Relaxed structures from a DFT study of SiH3SiH2 adsorbed on Si-terminated tetragonal MoSi2(112) precovered with 4.0 N(CH3)2 per nm²

They can include metastable forms and reference structures, such as a clean host or a free molecule. Learned potentials proposed many of the starting structures, and made any amorphous part.

A slab (C10H35Mo24N5Si62), relaxed in rev-vdW-DF2 with the first 48 atoms held:
136
Lattice="12.8556 0 0 -3.222 9.6417 0 0 0 27.5" pbc="T T F"
Si 3.178 3.18 6
Si 9.606 3.18 6
Si -0.039 6.394 6
Si 6.389 6.394 6
Si 3.172 9.608 6
Si 9.6 9.608 6
Si 5.609 2.397 6.673
Si 12.036 2.397 6.673
Si 2.392 5.611 6.673
Si 8.82 5.611 6.673
Si -0.825 8.825 6.673
Si 5.603 8.825 6.673
Mo 1.581 1.583 7.321
Mo 8.009 1.583 7.321
Mo 4.793 4.797 7.321
Mo 11.22 4.797 7.321
Mo 1.576 8.011 7.321
Mo 8.004 8.011 7.321
Si 3.982 0.769 7.968
Si 10.41 0.769 7.968
Si 0.765 3.983 7.968
Si 7.193 3.983 7.968
Si 3.977 7.197 7.968
Si 10.404 7.197 7.968
Si 3.196 3.199 8.641
Si 9.624 3.199 8.641
Si -0.02 6.413 8.641
Si 6.407 6.413 8.641
Si 3.191 9.627 8.641
Si 9.619 9.627 8.641
Mo 5.597 2.385 9.289
Mo 12.024 2.385 9.289
Mo 2.38 5.599 9.289
Mo 8.808 5.599 9.289
Mo -0.836 8.813 9.289
Mo 5.591 8.813 9.289
Si 1.57 1.571 9.937
Si 7.997 1.571 9.937
Si 4.781 4.785 9.937
Si 11.209 4.785 9.937
Si 1.564 7.999 9.937
Si 7.992 7.999 9.937
Si 4 0.787 10.609
Si 10.428 0.787 10.609
Si 0.784 4.001 10.609
Si 7.212 4.001 10.609
Si 3.995 7.215 10.609
Si 10.423 7.215 10.609
Mo 3.198 3.2 11.247
Mo 9.619 3.201 11.237
Mo 6.404 6.415 11.24
Mo 3.192 9.627 11.248
Mo -0.016 6.416 11.269
Mo 9.618 9.627 11.254
Si 5.617 2.402 11.866
Si 12.046 2.4 11.867
Si 2.394 5.62 11.883
Si 8.83 5.619 11.868
Si -0.815 8.825 11.881
Si 5.617 8.832 11.865
Si 4.772 4.798 12.744
Si 1.573 1.586 12.754
Si 7.99 1.574 12.767
Si 11.21 4.8 12.768
Si 1.567 8.017 12.761
Si 7.985 8.004 12.763
Mo 4.016 0.808 13.134
Mo 10.438 0.809 13.134
Mo 0.796 4.001 13.13
Mo 7.216 4.023 13.133
Mo 4.01 7.233 13.134
Mo 10.421 7.221 13.133
Si 3.159 3.176 13.833
Si 9.54 3.201 13.796
Si 6.334 6.391 13.818
Si 3.136 9.588 13.834
Si 9.548 9.618 13.834
Si -0.062 6.393 13.865
Si 5.645 2.506 14.474
Si 11.906 2.654 14.483
Si 2.482 5.598 14.485
Si 8.725 5.838 14.5
Si 5.622 8.954 14.484
Si -0.959 9.059 14.486
N 5.774 2.292 16.195
N 11.771 2.835 16.215
H 7.752 2.992 16.243
N 8.691 5.931 16.238
N 5.681 8.874 16.221
N -0.931 9.052 16.239
H 10.84 0.056 16.32
H 0.846 3.625 16.335
H 10.532 6.939 16.287
H 0.888 7.989 16.341
H 3.909 1.338 16.406
H 9.802 2.125 16.413
H 3.774 8.018 16.441
H 0.629 0.693 16.465
H 6.806 5.024 16.512
Si 3.14 5.037 16.719
H 4.627 5.222 16.731
C 7.082 2.346 16.823
H 7.539 1.339 16.872
C 4.858 1.456 16.944
C -0.068 3.572 16.939
C 10.524 2.751 16.951
H 2.917 3.572 16.961
C 9.774 6.548 16.979
C 0.027 8.251 16.976
C 4.654 8.277 17.049
C 6.893 9.178 16.963
C 1.399 0.193 17.073
H 5.292 0.448 17.1
H 10.077 3.754 17.091
C 7.606 5.497 17.096
H -0.397 4.606 17.166
H 7.369 8.257 17.341
H -0.419 7.307 17.352
H 5.017 7.357 17.543
H 1.952 0.979 17.626
H 7.172 6.352 17.647
H 9.398 7.386 17.596
H 10.254 5.825 17.67
H 9.886 0.172 17.837
H 4.332 8.976 17.845
H -2.336 9.202 17.822
H 4.657 1.897 17.938
H 7.003 2.741 17.852
H 0.174 3.076 17.899
H 7.966 4.778 17.855
H 0.409 8.804 17.851
H 10.691 2.31 17.951
Si 2.361 6.019 18.718
H 2.415 7.513 18.73
H 0.952 5.621 19.021
H 3.217 5.535 19.849

A slab (C10H35Mo24N5Si62), relaxed in rev-vdW-DF2 with the first 48 atoms held:
136
Lattice="12.8556 0 0 -3.222 9.6417 0 0 0 27.5" pbc="T T F"
Si 3.178 3.18 6
Si 9.606 3.18 6
Si -0.039 6.394 6
Si 6.389 6.394 6
Si 3.172 9.608 6
Si 9.6 9.608 6
Si 5.609 2.397 6.673
Si 12.036 2.397 6.673
Si 2.392 5.611 6.673
Si 8.82 5.611 6.673
Si -0.825 8.825 6.673
Si 5.603 8.825 6.673
Mo 1.581 1.583 7.321
Mo 8.009 1.583 7.321
Mo 4.793 4.797 7.321
Mo 11.22 4.797 7.321
Mo 1.576 8.011 7.321
Mo 8.004 8.011 7.321
Si 3.982 0.769 7.968
Si 10.41 0.769 7.968
Si 0.765 3.983 7.968
Si 7.193 3.983 7.968
Si 3.977 7.197 7.968
Si 10.404 7.197 7.968
Si 3.196 3.199 8.641
Si 9.624 3.199 8.641
Si -0.02 6.413 8.641
Si 6.407 6.413 8.641
Si 3.191 9.627 8.641
Si 9.619 9.627 8.641
Mo 5.597 2.385 9.289
Mo 12.024 2.385 9.289
Mo 2.38 5.599 9.289
Mo 8.808 5.599 9.289
Mo -0.836 8.813 9.289
Mo 5.591 8.813 9.289
Si 1.57 1.571 9.937
Si 7.997 1.571 9.937
Si 4.781 4.785 9.937
Si 11.209 4.785 9.937
Si 1.564 7.999 9.937
Si 7.992 7.999 9.937
Si 4 0.787 10.609
Si 10.428 0.787 10.609
Si 0.784 4.001 10.609
Si 7.212 4.001 10.609
Si 3.995 7.215 10.609
Si 10.423 7.215 10.609
Mo 3.193 3.201 11.239
Mo -0.02 6.413 11.248
Mo 3.185 9.629 11.236
Mo 9.62 9.627 11.246
Mo 9.628 3.202 11.269
Mo 6.407 6.413 11.254
Si 5.618 2.405 11.867
Si 12.038 2.406 11.883
Si 2.406 5.617 11.865
Si 8.829 5.611 11.881
Si -0.816 8.829 11.866
Si 5.613 8.827 11.868
Si 1.561 1.583 12.742
Si 7.998 1.586 12.768
Si 4.773 4.79 12.765
Si 11.211 4.802 12.761
Si 1.557 8.001 12.765
Si 7.996 8.013 12.756
Mo 4.004 0.808 13.133
Mo 10.44 0.787 13.13
Mo 0.799 4.018 13.134
Mo 7.208 4.006 13.132
Mo -2.418 7.234 13.135
Mo 4.005 7.237 13.135
Si 3.123 3.174 13.818
Si -0.074 6.372 13.833
Si 6.338 6.402 13.833
Si 3.106 9.628 13.796
Si 9.582 9.602 13.833
Si 9.583 3.179 13.865
Si -0.717 2.376 14.486
Si 5.515 2.618 14.499
Si 2.41 5.74 14.483
Si 8.69 5.834 14.488
Si -0.787 8.931 14.473
Si 5.473 9.084 14.484
N 5.478 2.702 16.238
N 2.469 5.649 16.22
N 8.705 5.832 16.242
N -0.659 8.708 16.194
N 5.334 9.269 16.214
H 1.326 9.391 16.245
H 10.457 0.487 16.32
H 7.313 3.721 16.294
H 4.416 6.447 16.321
H 10.492 4.718 16.36
H 0.558 4.801 16.433
H 7.072 7.156 16.444
H -2.529 7.765 16.398
H 3.382 8.512 16.415
H 3.601 1.778 16.505
Si -0.069 1.808 16.722
H 1.418 1.979 16.737
C 0.652 8.745 16.82
C 9.557 0.385 16.939
H 1.101 7.734 16.858
C -1.575 7.864 16.931
H 12.549 0.343 16.956
C 6.558 3.319 16.983
C 1.442 5.045 17.042
C 9.646 5.027 16.996
C 3.688 5.928 16.96
C 4.096 9.142 16.959
H 6.853 0.491 17.123
C 4.398 2.252 17.093
C 7.816 6.631 17.064
H -1.149 6.849 17.063
H 9.192 1.401 17.194
H 4.155 4.995 17.321
H 9.176 4.11 17.408
H 1.801 4.114 17.52
H 6.179 4.149 17.609
H 8.377 7.397 17.636
H 7.043 2.592 17.666
H 3.957 3.098 17.652
H 4.763 1.528 17.844
H 10.055 5.596 17.849
H 7.269 6.005 17.796
H 3.471 6.553 17.845
H 1.128 5.734 17.851
H -1.767 8.286 17.936
H 4.281 8.686 17.948
H 0.578 9.131 17.853
H 6.612 9.521 17.884
Si -0.853 2.793 18.718
H -0.79 4.287 18.73
H 10.588 2.405 19.009
H -0.01 2.303 19.856

A slab (C10H35Mo24N5Si62), relaxed in rev-vdW-DF2 with the first 48 atoms held:
136
Lattice="12.8556 0 0 -3.222 9.6417 0 0 0 27.5" pbc="T T F"
Si 3.178 3.18 6
Si 9.606 3.18 6
Si -0.039 6.394 6
Si 6.389 6.394 6
Si 3.172 9.608 6
Si 9.6 9.608 6
Si 5.609 2.397 6.673
Si 12.036 2.397 6.673
Si 2.392 5.611 6.673
Si 8.82 5.611 6.673
Si -0.825 8.825 6.673
Si 5.603 8.825 6.673
Mo 1.581 1.583 7.321
Mo 8.009 1.583 7.321
Mo 4.793 4.797 7.321
Mo 11.22 4.797 7.321
Mo 1.576 8.011 7.321
Mo 8.004 8.011 7.321
Si 3.982 0.769 7.968
Si 10.41 0.769 7.968
Si 0.765 3.983 7.968
Si 7.193 3.983 7.968
Si 3.977 7.197 7.968
Si 10.404 7.197 7.968
Si 3.196 3.199 8.641
Si 9.624 3.199 8.641
Si -0.02 6.413 8.641
Si 6.407 6.413 8.641
Si 3.191 9.627 8.641
Si 9.619 9.627 8.641
Mo 5.597 2.385 9.289
Mo 12.024 2.385 9.289
Mo 2.38 5.599 9.289
Mo 8.808 5.599 9.289
Mo -0.836 8.813 9.289
Mo 5.591 8.813 9.289
Si 1.57 1.571 9.937
Si 7.997 1.571 9.937
Si 4.781 4.785 9.937
Si 11.209 4.785 9.937
Si 1.564 7.999 9.937
Si 7.992 7.999 9.937
Si 4 0.787 10.609
Si 10.428 0.787 10.609
Si 0.784 4.001 10.609
Si 7.212 4.001 10.609
Si 3.995 7.215 10.609
Si 10.423 7.215 10.609
Mo 3.201 3.196 11.25
Mo 9.622 3.2 11.246
Mo 6.403 6.412 11.237
Mo -0.022 6.415 11.254
Mo 3.195 9.627 11.257
Mo 9.621 9.63 11.26
Si 5.624 2.391 11.871
Si 12.033 2.414 11.869
Si 2.391 5.619 11.868
Si 8.832 5.62 11.868
Si -0.824 8.832 11.876
Si 5.615 8.824 11.877
Si 1.592 1.578 12.748
Si 7.999 1.584 12.748
Si 4.788 4.792 12.724
Si 11.204 4.78 12.798
Si 1.575 8.004 12.751
Si 7.983 8.01 12.78
Mo 4.018 0.792 13.136
Mo 10.432 0.803 13.132
Mo 0.809 4.015 13.131
Mo 7.225 4.028 13.131
Mo 3.999 7.206 13.127
Mo 10.415 7.22 13.136
Si 9.573 3.149 13.837
Si 3.184 3.158 13.825
Si -0.047 6.371 13.828
Si 6.346 6.389 13.817
Si 9.608 9.589 13.844
Si 3.157 9.572 13.853
Si -0.666 2.392 14.457
Si 5.608 2.568 14.461
Si 2.531 5.579 14.51
Si 8.812 5.718 14.503
Si -0.686 8.775 14.497
Si 5.63 8.86 14.469
H 7.841 2.356 16.131
N 5.728 2.327 16.193
N 12.01 2.517 16.197
H -0.663 4.623 16.179
N 2.512 5.485 16.249
N 8.78 5.789 16.241
H 1.379 0.968 16.335
H 10.359 7.172 16.309
N -0.727 8.813 16.251
H 1.605 3.58 16.388
H 11.615 0.485 16.531
H 3.679 1.97 16.502
H 7.118 4.523 16.526
H 0.449 7.083 16.504
H 3.375 7.386 16.49
H 7.124 0.811 16.666
C 7.019 1.917 16.716
C -1.178 3.827 16.737
H 10.588 4.011 16.663
Si 6.116 8.191 16.702
H 5.853 6.722 16.762
H 4.736 0.585 16.884
C 11.334 1.466 16.929
H 10.227 1.559 16.86
C 4.65 1.69 16.927
H 7.596 8.323 16.857
C 1.732 0.158 16.991
C 2.07 4.342 17.029
C 9.726 6.588 16.992
C 7.931 4.987 17.1
C 3.094 6.509 17.093
C -0.02 7.879 17.102
H -2.377 9.34 17.472
H 2.924 3.889 17.567
H 8.515 4.193 17.606
H 10.373 5.952 17.625
H 3.992 6.13 17.615
H 9.194 7.286 17.666
H 0.777 8.389 17.678
H 2.342 0.611 17.795
H 7.126 2.22 17.772
H -0.887 3.889 17.801
H 1.329 4.655 17.789
H -0.702 7.407 17.835
H 7.481 5.62 17.887
H 2.375 6.834 17.867
H 11.609 1.502 18
H 4.678 2 17.988
Si 5.265 9.023 18.739
H 3.773 8.954 18.83
H 8.896 0.794 19.005
H 5.823 8.178 19.845

A slab (C10H30Mo24N5Si60), relaxed in rev-vdW-DF2 with the first 48 atoms held:
129
Lattice="12.8556 0 0 -3.222 9.6417 0 0 0 27.5" pbc="T T F"
Si 3.178 3.18 6
Si 9.606 3.18 6
Si -0.039 6.394 6
Si 6.389 6.394 6
Si 3.172 9.608 6
Si 9.6 9.608 6
Si 5.609 2.397 6.673
Si 12.036 2.397 6.673
Si 2.392 5.611 6.673
Si 8.82 5.611 6.673
Si -0.825 8.825 6.673
Si 5.603 8.825 6.673
Mo 1.581 1.583 7.321
Mo 8.009 1.583 7.321
Mo 4.793 4.797 7.321
Mo 11.22 4.797 7.321
Mo 1.576 8.011 7.321
Mo 8.004 8.011 7.321
Si 3.982 0.769 7.968
Si 10.41 0.769 7.968
Si 0.765 3.983 7.968
Si 7.193 3.983 7.968
Si 3.977 7.197 7.968
Si 10.404 7.197 7.968
Si 3.196 3.199 8.641
Si 9.624 3.199 8.641
Si -0.02 6.413 8.641
Si 6.407 6.413 8.641
Si 3.191 9.627 8.641
Si 9.619 9.627 8.641
Mo 5.597 2.385 9.289
Mo 12.024 2.385 9.289
Mo 2.38 5.599 9.289
Mo 8.808 5.599 9.289
Mo -0.836 8.813 9.289
Mo 5.591 8.813 9.289
Si 1.57 1.571 9.937
Si 7.997 1.571 9.937
Si 4.781 4.785 9.937
Si 11.209 4.785 9.937
Si 1.564 7.999 9.937
Si 7.992 7.999 9.937
Si 4 0.787 10.609
Si 10.428 0.787 10.609
Si 0.784 4.001 10.609
Si 7.212 4.001 10.609
Si 3.995 7.215 10.609
Si 10.423 7.215 10.609
Mo 3.187 3.2 11.244
Mo 3.189 9.625 11.244
Mo 9.619 9.631 11.249
Mo 9.623 3.199 11.256
Mo -0.016 6.405 11.26
Mo 6.407 6.417 11.26
Si 12.045 2.405 11.841
Si 5.619 2.405 11.863
Si 2.404 5.614 11.869
Si 8.826 5.61 11.875
Si -0.81 8.821 11.874
Si 5.608 8.828 11.866
Si 1.586 1.589 12.71
Si 11.203 4.816 12.749
Si 7.992 8.015 12.749
Si 7.992 1.575 12.766
Si 4.768 4.786 12.781
Si 1.562 8.011 12.764
Mo 4.015 0.806 13.128
Mo 10.443 0.802 13.147
Mo 7.206 4.006 13.131
Mo 4.005 7.233 13.146
Mo 10.427 7.227 13.123
Mo 0.802 4.014 13.159
Si 3.149 3.173 13.831
Si 6.336 6.395 13.843
Si 3.116 9.615 13.823
Si 9.579 9.609 13.817
Si 9.53 3.225 13.851
Si -0.079 6.425 13.853
Si 11.96 2.546 14.277
Si 5.586 2.534 14.486
Si 2.369 5.769 14.491
Si 8.675 5.89 14.485
Si 5.516 9.039 14.487
Si -0.934 9.092 14.482
H 10.772 5.112 16.138
N 5.609 2.478 16.223
N 2.431 5.548 16.224
N 8.818 5.892 16.23
N -0.935 9.03 16.235
N 5.516 9.16 16.227
H 10.64 0.415 16.287
H 7.342 3.662 16.342
H 4.459 6.114 16.307
H 1.055 8.334 16.301
H 3.853 1.322 16.409
H 0.468 4.81 16.439
H 3.604 8.312 16.498
H 0.345 0.141 16.562
H 6.946 6.782 16.607
C 1.444 4.757 16.94
C 9.967 5.277 16.871
C 3.73 5.526 16.884
C 0.125 8.279 16.888
C 9.785 0.221 16.95
C 4.645 1.759 17.032
C 6.666 3.095 16.999
H 1.734 3.686 16.995
H 4.119 4.494 16.961
H -0.136 7.206 16.999
C -2.161 9.08 17.015
H -2.655 8.092 17.096
C 4.39 8.818 17.076
C 7.818 6.389 17.153
H 9.425 1.194 17.343
H 9.707 4.296 17.324
H 7.177 0.084 17.537
H 7.262 2.336 17.544
H 5.131 0.943 17.599
H 10.368 5.922 17.676
H 4.172 2.436 17.772
H 6.242 3.784 17.755
H 7.469 5.602 17.848
H 8.226 7.215 17.77
H 6.912 9.262 17.811
H 3.656 5.947 17.903
H 4.705 8.148 17.898
H 0.324 8.687 17.896
H 1.333 5.135 17.974
H -1.938 9.442 18.036
